Crystal record: Mg4Cl3FAt4 (I-42m)

This crystal was modelled from CaFAt (P4/nmm; itself a constructed crystal) by replacing 75% of the F by Cl in an ordered pattern, then replacing Ca by Mg.

VASP relaxed the cell in HSE06+D3, with PBE PAW potentials (F, Mg, Cl, At), a 520 eV cutoff, Gaussian smearing of 0.02 eV, 25% exact exchange screened at 0.2 1/Å, and energies, forces and stresses corrected to twice the k-points along each axis by r2SCAN's change. A copy was also relaxed with r2SCAN+D3(BJ) (our DFT code).

Computing times, on virtual CPUs of a shared AMD EPYC server
Method | k-points | One run
HSE06+D3 (VASP) | 2×2×2 | not given
r2SCAN+D3(BJ) (our DFT code) | 4×4×4 | 2 min on 1 CPU
DD-RSH-CAM (our DFT code) | 2×2×2 | 2.6 min on 2 CPUs
One run is the wall time to compute the 12-atom cell from scratch, at fixed geometry with those k-points, plus any analysis of its bands, orbitals and charges, which differs between methods. One run of DD-RSH-CAM (our DFT code) leaves out the run for its permittivity. Semilocal runs correct the energies, forces and stresses of HSE06+D3 (VASP) for a coarse k-mesh, and a single run's time leaves them out.

Spin-orbit coupling splits the 6p bands of At by 2 eV or more, so the gaps, masses and densities of states of a method without it are rough. HSE06+D3 (VASP): In tests on layered crystals, this functional mostly had a layer's own lattice within 1%, but put the layers 2 to 3% too far apart. The HSE06+D3 k-mesh is coarse, which can put its gap about 0.1 eV off.

Property | HSE06+D3 | r2SCAN+D3(BJ)
Band gap (eV) | 2.23 | 2.04
Formation energy (eV/atom) | n/a | −1.612
Volume per atom (Å³) | 27.76 | 27.44
Harmonic-mean electron mass (m_e) | n/a | 0.219

In HSE06+D3 the gap is indirect; the valence edge is mainly At p; the conduction edge is mainly Mg s and At s. rVV10 in our DFT code disagrees on the band gap, giving 1.16 eV. The hybrid DD-RSH-CAM in our DFT code disagrees on the band gap, giving 2.93 eV.

At 0 K, HSE06+D3 finds it unstable, with imaginary vibration at the zone centre (down to 112i cm⁻¹).

The crystal is tetragonal (I-42m). Its primitive cell in extended XYZ format, in Å:
12
Lattice="-4.2044 4.2044 0 -4.2044 -4.2044 0 4.2044 0 9.4208" pbc="T T T"
Cl 0 0 0
Cl -4.204 0 0
Cl -2.102 -2.102 0
F -2.102 2.102 0
Mg -6.307 -0.361 1.364
Mg -2.102 0.361 1.364
Mg 0.361 2.102 8.056
Mg -0.361 -2.102 8.056
At 2.102 0.19 6.387
At -2.102 -0.19 6.387
At -4.394 -2.102 3.034
At -4.015 2.102 3.034